Relaxed structures: bilayer CaPS3

The layers stand free in vacuum.

One layer alone (2 Ca, 2 P and 6 S atoms), relaxed in r2SCAN+rVV10:
10
Lattice="6.5184 0 0 -3.2592 5.6463 0 0 0 25.92" pbc="T T F"
S 1.233 0 14.575
S 4.156 1.688 14.575
S 0.897 3.958 14.575
P 3.183 0 15.15
Ca -0.076 1.882 16.259
Ca 3.183 3.764 16.259
P 3.182 0 17.367
S 5.131 0 17.942
S 2.209 1.689 17.944
S -1.05 3.958 17.944
